Relaxed structures: Ta3Nb4

In Ta3Nb4, one Ta atom in 15 (site 1 of 2) was replaced by Zr, Mo or W. All runs used one cell of 35 atoms, in which the atoms and the lattice relaxed.

Ta3Nb4 (I4/mmm), relaxed in BEEF-vdW (VASP):
{"group": "I4/mmm", "cell": {"a": 3.32, "c": 23.197}, "sites": [["Nb", "4e", 0, 0, 0.2852], ["Nb", "4e", 0, 0, 0.4285], ["Ta", "2a", 0, 0, 0], ["Ta", "4e", 0, 0, 0.1428]]}

Zr substituting for Ta (site 1 of 2) in Ta3Nb4 (I4/mmm), 1 in 15, relaxed in r2SCAN (our DFT code):
{"group": "I4/m", "cell": {"a": 7.406, "c": 23.164}, "sites": [["Nb", "4e", 0, 0, 0.2851], ["Nb", "4e", 0, 0, 0.4284], ["Nb", "16i", 0.1001, 0.3001, 0.2148], ["Nb", "16i", 0.102, 0.3049, 0.0727], ["Ta", "4e", 0, 0, 0.143], ["Ta", "8h", 0.0988, 0.2997, 0.5], ["Ta", "16i", 0.1004, 0.2995, 0.3568], ["Zr", "2a", 0, 0, 0]]}

Zr substituting for Ta (site 1 of 2) in Ta3Nb4 (I4/mmm), 1 in 15, relaxed in PBEsol (our DFT code):
{"group": "I4/m", "cell": {"a": 7.342, "c": 22.966}, "sites": [["Nb", "4e", 0, 0, 0.2851], ["Nb", "4e", 0, 0, 0.4283], ["Nb", "16i", 0.1, 0.3001, 0.2148], ["Nb", "16i", 0.1017, 0.3043, 0.0725], ["Ta", "4e", 0, 0, 0.1432], ["Ta", "8h", 0.0988, 0.2996, 0.5], ["Ta", "16i", 0.1004, 0.2997, 0.3568], ["Zr", "2a", 0, 0, 0]]}

Zr substituting for Ta (site 1 of 2) in Ta3Nb4 (I4/mmm), 1 in 15, relaxed in BEEF-vdW (VASP):
{"group": "I4/m", "cell": {"a": 7.438, "c": 23.24}, "sites": [["Nb", "4e", 0, 0, 0.2851], ["Nb", "4e", 0, 0, 0.4283], ["Nb", "16i", 0.1, 0.3001, 0.2148], ["Nb", "16i", 0.1017, 0.3046, 0.0726], ["Ta", "4e", 0, 0, 0.1431], ["Ta", "8h", 0.099, 0.2996, 0.5], ["Ta", "16i", 0.1004, 0.2996, 0.3568], ["Zr", "2a", 0, 0, 0]]}

Zr substituting for Ta (site 1 of 2) in Ta3Nb4 (I4/mmm), 1 in 15, relaxed in HSE06 (our DFT code):
{"group": "I4/m", "cell": {"a": 7.395, "c": 23.121}, "sites": [["Nb", "4e", 0, 0, 0.2847], ["Nb", "4e", 0, 0, 0.4284], ["Nb", "16i", 0.1002, 0.3, 0.2151], ["Nb", "16i", 0.1024, 0.3059, 0.0729], ["Ta", "4e", 0, 0, 0.1428], ["Ta", "8h", 0.099, 0.3002, 0.5], ["Ta", "16i", 0.1004, 0.2993, 0.3565], ["Zr", "2a", 0, 0, 0]]}

Mo substituting for Ta (site 1 of 2) in Ta3Nb4 (I4/mmm), 1 in 15, relaxed in r2SCAN (our DFT code):
{"group": "I4/m", "cell": {"a": 7.378, "c": 23.083}, "sites": [["Mo", "2a", 0, 0, 0], ["Nb", "4e", 0, 0, 0.2859], ["Nb", "4e", 0, 0, 0.4283], ["Nb", "16i", 0.0978, 0.2942, 0.0703], ["Nb", "16i", 0.1005, 0.301, 0.2147], ["Ta", "4e", 0, 0, 0.1443], ["Ta", "8h", 0.0944, 0.2985, 0.5], ["Ta", "16i", 0.0997, 0.3005, 0.3579]]}

Mo substituting for Ta (site 1 of 2) in Ta3Nb4 (I4/mmm), 1 in 15, relaxed in PBEsol (our DFT code):
{"group": "I4/m", "cell": {"a": 7.315, "c": 22.9}, "sites": [["Mo", "2a", 0, 0, 0], ["Nb", "4e", 0, 0, 0.2858], ["Nb", "4e", 0, 0, 0.4283], ["Nb", "16i", 0.0981, 0.2949, 0.0704], ["Nb", "16i", 0.1004, 0.3008, 0.2147], ["Ta", "4e", 0, 0, 0.144], ["Ta", "8h", 0.0956, 0.2991, 0.5], ["Ta", "16i", 0.0998, 0.3004, 0.3577]]}

Mo substituting for Ta (site 1 of 2) in Ta3Nb4 (I4/mmm), 1 in 15, relaxed in BEEF-vdW (VASP):
{"group": "I4/m", "cell": {"a": 7.41, "c": 23.175}, "sites": [["Mo", "2a", 0, 0, 0], ["Nb", "4e", 0, 0, 0.2858], ["Nb", "4e", 0, 0, 0.4283], ["Nb", "16i", 0.0981, 0.2946, 0.0704], ["Nb", "16i", 0.1005, 0.3009, 0.2147], ["Ta", "4e", 0, 0, 0.1442], ["Ta", "8h", 0.0949, 0.2988, 0.5], ["Ta", "16i", 0.0997, 0.3006, 0.3578]]}

Mo substituting for Ta (site 1 of 2) in Ta3Nb4 (I4/mmm), 1 in 15, relaxed in HSE06 (our DFT code):
{"group": "I4/m", "cell": {"a": 7.367, "c": 23.037}, "sites": [["Mo", "2a", 0, 0, 0], ["Nb", "4e", 0, 0, 0.2856], ["Nb", "4e", 0, 0, 0.428], ["Nb", "16i", 0.097, 0.2922, 0.0699], ["Nb", "16i", 0.1007, 0.3016, 0.215], ["Ta", "4e", 0, 0, 0.145], ["Ta", "8h", 0.0926, 0.2975, 0.5], ["Ta", "16i", 0.0994, 0.3005, 0.3579]]}

W substituting for Ta (site 1 of 2) in Ta3Nb4 (I4/mmm), 1 in 15, relaxed in r2SCAN (our DFT code):
{"group": "I4/m", "cell": {"a": 7.379, "c": 23.085}, "sites": [["Nb", "4e", 0, 0, 0.2857], ["Nb", "4e", 0, 0, 0.4285], ["Nb", "16i", 0.0982, 0.2954, 0.0705], ["Nb", "16i", 0.1003, 0.3005, 0.2147], ["Ta", "4e", 0, 0, 0.1437], ["Ta", "8h", 0.0968, 0.2992, 0.5], ["Ta", "16i", 0.0997, 0.3003, 0.3577], ["W", "2a", 0, 0, 0]]}

W substituting for Ta (site 1 of 2) in Ta3Nb4 (I4/mmm), 1 in 15, relaxed in PBEsol (our DFT code):
{"group": "I4/m", "cell": {"a": 7.317, "c": 22.903}, "sites": [["Nb", "4e", 0, 0, 0.2857], ["Nb", "4e", 0, 0, 0.4285], ["Nb", "16i", 0.0985, 0.296, 0.0706], ["Nb", "16i", 0.1002, 0.3004, 0.2147], ["Ta", "4e", 0, 0, 0.1435], ["Ta", "8h", 0.0976, 0.2996, 0.5], ["Ta", "16i", 0.0998, 0.3003, 0.3575], ["W", "2a", 0, 0, 0]]}

W substituting for Ta (site 1 of 2) in Ta3Nb4 (I4/mmm), 1 in 15, relaxed in BEEF-vdW (VASP):
{"group": "I4/m", "cell": {"a": 7.411, "c": 23.176}, "sites": [["Nb", "4e", 0, 0, 0.2856], ["Nb", "4e", 0, 0, 0.4285], ["Nb", "16i", 0.0985, 0.2957, 0.0706], ["Nb", "16i", 0.1003, 0.3004, 0.2147], ["Ta", "4e", 0, 0, 0.1436], ["Ta", "8h", 0.0973, 0.2994, 0.5], ["Ta", "16i", 0.0997, 0.3004, 0.3576], ["W", "2a", 0, 0, 0]]}

W substituting for Ta (site 1 of 2) in Ta3Nb4 (I4/mmm), 1 in 15, relaxed in HSE06 (our DFT code):
{"group": "I4/m", "cell": {"a": 7.369, "c": 23.034}, "sites": [["Nb", "4e", 0, 0, 0.2854], ["Nb", "4e", 0, 0, 0.4283], ["Nb", "16i", 0.0977, 0.2942, 0.0703], ["Nb", "16i", 0.1005, 0.3009, 0.215], ["Ta", "4e", 0, 0, 0.1442], ["Ta", "8h", 0.0957, 0.2984, 0.5], ["Ta", "16i", 0.0993, 0.3004, 0.3577], ["W", "2a", 0, 0, 0]]}
